Relaxed structures: I-4 ZnAl2Te4(100) on C2/m Ga2O3(100)

1 cell of ZnAl2Te4(100) on 4 of Ga2O3(100), with [010] along [001]; the film is strained by +2.7% and −3.3% in the plane and +0.4% along its normal. The learned potential PET-MAD placed the film on the substrate, for up to three pairs of terminations. DFT then relaxed up to 6 Å on each side of the interface, with the rest of the substrate held and the rest of the film rigid, and the same atoms of each slab alone.

The interface (12 Al, 64 Ga, 96 O, 24 Te and 6 Zn atoms), relaxed in r2SCAN+rVV10:
202
Lattice="0 5.807 0 -12.1587 0 0 0 0 57.6" pbc="T T F"
O -10.641 1.219 7.173
O -7.601 1.219 7.173
O -4.562 1.219 7.173
O -1.522 1.219 7.173
O -10.639 4.522 7.192
O -7.599 4.522 7.192
O -4.56 4.522 7.192
O -1.52 4.522 7.192
Ga -9.121 5.777 7.45
Ga -6.081 5.777 7.45
Ga -3.042 5.777 7.45
Ga -0.002 5.777 7.45
Ga -10.639 2.866 8.051
Ga -7.6 2.866 8.051
Ga -4.56 2.866 8.051
Ga -1.52 2.866 8.051
O -9.12 2.854 9.113
O -6.08 2.854 9.113
O -3.04 2.854 9.113
O 0 2.854 9.113
O -9.119 5.8 9.341
O -6.079 5.8 9.341
O -3.04 5.8 9.341
O 0 5.8 9.341
Ga -10.639 5.769 10.355
Ga -7.599 5.769 10.355
Ga -4.559 5.769 10.355
Ga -1.52 5.769 10.355
Ga -9.121 2.958 11.062
Ga -6.081 2.958 11.062
Ga -3.042 2.958 11.062
Ga -0.002 2.958 11.062
O -10.641 4.153 11.197
O -7.601 4.153 11.197
O -4.561 4.153 11.197
O -1.522 4.153 11.197
O -10.64 1.573 11.266
O -7.6 1.573 11.266
O -4.561 1.573 11.266
O -1.521 1.573 11.266
O -9.119 2.749 13.085
O -6.079 2.749 13.085
O -3.04 2.749 13.085
O 0 2.749 13.085
O -9.119 0.141 13.173
O -6.079 0.141 13.173
O -3.04 0.141 13.173
O 0 0.141 13.173
Ga -10.639 1.353 13.253
Ga -7.599 1.353 13.253
Ga -4.559 1.353 13.253
Ga -1.52 1.353 13.253
Ga -9.119 4.341 14.061
Ga -6.079 4.341 14.061
Ga -3.04 4.341 14.061
Ga 0 4.341 14.061
O -10.639 4.299 15.1
O -7.599 4.299 15.1
O -4.559 4.299 15.1
O -1.52 4.299 15.1
O -10.639 1.485 15.183
O -7.599 1.485 15.183
O -4.559 1.485 15.183
O -1.52 1.485 15.183
Ga -9.119 1.442 16.222
Ga -6.079 1.442 16.222
Ga -3.04 1.442 16.222
Ga 0 1.442 16.222
Ga -10.639 4.431 17.03
Ga -7.599 4.431 17.03
Ga -4.559 4.431 17.03
Ga -1.52 4.431 17.03
O -9.119 5.643 17.11
O -6.079 5.643 17.11
O -3.04 5.643 17.11
O 0 5.643 17.11
O -9.119 3.035 17.198
O -6.079 3.035 17.198
O -3.04 3.035 17.198
O 0 3.035 17.198
O -10.639 4.206 19.026
O -7.599 4.206 19.026
O -4.559 4.206 19.026
O -1.52 4.206 19.026
O -10.639 1.599 19.114
O -7.599 1.599 19.114
O -4.559 1.599 19.114
O -1.52 1.599 19.114
Ga -9.119 2.811 19.194
Ga -6.079 2.811 19.194
Ga -3.04 2.811 19.194
Ga 0 2.811 19.194
Ga -10.639 5.799 20.002
Ga -7.599 5.799 20.002
Ga -4.559 5.799 20.002
Ga -1.52 5.799 20.002
O -9.119 5.756 21.041
O -6.079 5.756 21.041
O -3.04 5.756 21.041
O 0 5.756 21.041
O -9.119 2.943 21.125
O -6.079 2.943 21.125
O -3.04 2.943 21.125
O 0 2.943 21.125
Ga -10.639 2.9 22.163
Ga -7.599 2.9 22.163
Ga -4.559 2.9 22.163
Ga -1.52 2.9 22.163
Ga -9.119 0.081 22.971
Ga -6.079 0.081 22.971
Ga -3.04 0.081 22.971
Ga 0 0.081 22.971
O -10.639 1.293 23.051
O -7.599 1.293 23.051
O -4.559 1.293 23.051
O -1.52 1.293 23.051
O -10.639 4.492 23.139
O -7.599 4.492 23.139
O -4.559 4.492 23.139
O -1.52 4.492 23.139
O -9.118 3.087 25.027
O -6.08 3.087 25.026
O -3.037 3.083 25.04
O -0.002 3.082 25.04
O -9.119 5.665 24.959
O -6.081 5.664 24.956
O -3.037 5.668 24.964
O -0.001 5.667 24.964
Ga -10.64 4.28 25.15
Ga -7.599 4.283 25.15
Ga -4.558 4.281 25.15
Ga -1.52 4.282 25.152
Ga -9.12 1.471 25.865
Ga -6.079 1.471 25.861
Ga -3.03 1.47 25.892
Ga -0.007 1.468 25.891
O -10.633 1.439 26.888
O -7.598 1.436 26.881
O -4.567 1.435 26.883
O -1.518 1.438 26.921
O -10.631 4.383 27.096
O -7.598 4.384 27.101
O -4.568 4.387 27.095
O -1.52 4.386 27.1
Ga -12.155 4.371 28.149
Ga -3.045 4.374 28.15
Ga -9.116 4.371 28.158
Ga -6.08 4.373 28.161
Ga -10.636 1.461 28.775
Ga -7.596 1.462 28.767
Ga -4.564 1.462 28.768
Ga -1.519 1.454 28.834
O -12.143 0.208 29.023
O -6.084 0.209 29.049
O -3.059 0.201 29.041
O -12.141 2.73 29.032
O -9.112 2.715 29.02
O -6.083 2.719 29.026
O -3.058 2.719 28.995
O -9.112 0.206 29.052
Te -10.648 4.417 31.946
Te -1.789 1.764 31.963
Al -0.102 3.001 33.41
Zn -2.612 0.419 33.91
Al -9.653 5.514 33.957
Te -4.705 1.631 35.006
Te -7.546 4.372 34.967
Te -10.856 1.556 35.23
Te -1.39 4.45 35.289
Al -6.135 0.106 36.619
Zn -9.155 3.004 36.633
Al -3.112 2.998 36.618
Te -1.502 1.459 38.049
Te -10.781 4.561 38.064
Te -7.576 1.631 38.221
Te -4.707 4.355 38.198
Al -9.171 0.097 39.645
Zn -3.112 0.096 39.646
Al -0.063 3.004 39.635
Te -4.702 1.657 41.079
Te -7.582 4.363 41.064
Te -10.786 1.452 41.213
Te -1.496 4.535 41.236
Al -6.143 0.101 42.65
Zn -9.192 2.999 42.661
Al -3.092 3 42.66
Te -1.502 1.459 44.079
Te -10.781 4.561 44.094
Te -4.707 4.355 44.228
Te -7.576 1.631 44.251
Al -9.181 0.093 45.675
Zn -3.088 0.1 45.668
Al -0.049 2.992 45.664
Te -4.794 1.562 47.041
Te -7.486 4.444 47.032
Te -10.779 1.455 47.276
Te -1.466 4.54 47.315
Al -3.569 3.402 48.306
Zn -8.676 2.599 48.383
Al -6.203 0.129 48.878
Te -4.55 4.526 50.315
Te -7.727 1.471 50.402

The strained slab of I-4 ZnAl2Te4(100) alone (12 Al, 24 Te and 6 Zn atoms), relaxed in r2SCAN+rVV10:
42
Lattice="0 5.807 0 -12.1587 0 0 0 0 32" pbc="T T F"
Te -1.673 1.63 6.736
Te -10.63 4.372 6.831
Al -0.139 2.962 8.252
Zn -2.599 0.47 8.748
Al -9.667 5.51 8.832
Te -7.555 4.373 9.827
Te -4.703 1.641 9.86
Te -10.876 1.55 10.095
Te -1.409 4.447 10.11
Al -6.134 0.109 11.47
Zn -9.166 2.998 11.486
Al -3.112 3.006 11.47
Te -1.508 1.459 12.899
Te -10.788 4.561 12.915
Te -4.713 4.355 13.048
Te -7.582 1.631 13.071
Al -9.177 0.097 14.495
Zn -3.118 0.096 14.496
Al -0.069 3.004 14.485
Te -4.708 1.657 15.93
Te -7.588 4.363 15.915
Te -10.792 1.452 16.063
Te -1.502 4.535 16.086
Al -6.149 0.101 17.5
Zn -9.198 2.999 17.511
Al -3.098 3 17.51
Te -1.508 1.459 18.929
Te -10.788 4.561 18.945
Te -7.582 1.631 19.101
Te -4.713 4.355 19.078
Al -9.187 0.093 20.525
Zn -3.094 0.1 20.518
Al -0.055 2.992 20.514
Te -4.8 1.562 21.892
Te -7.492 4.444 21.882
Te -10.785 1.455 22.127
Te -1.472 4.539 22.165
Zn -8.682 2.599 23.233
Al -3.575 3.402 23.157
Al -6.209 0.129 23.729
Te -4.556 4.526 25.165
Te -7.733 1.471 25.252
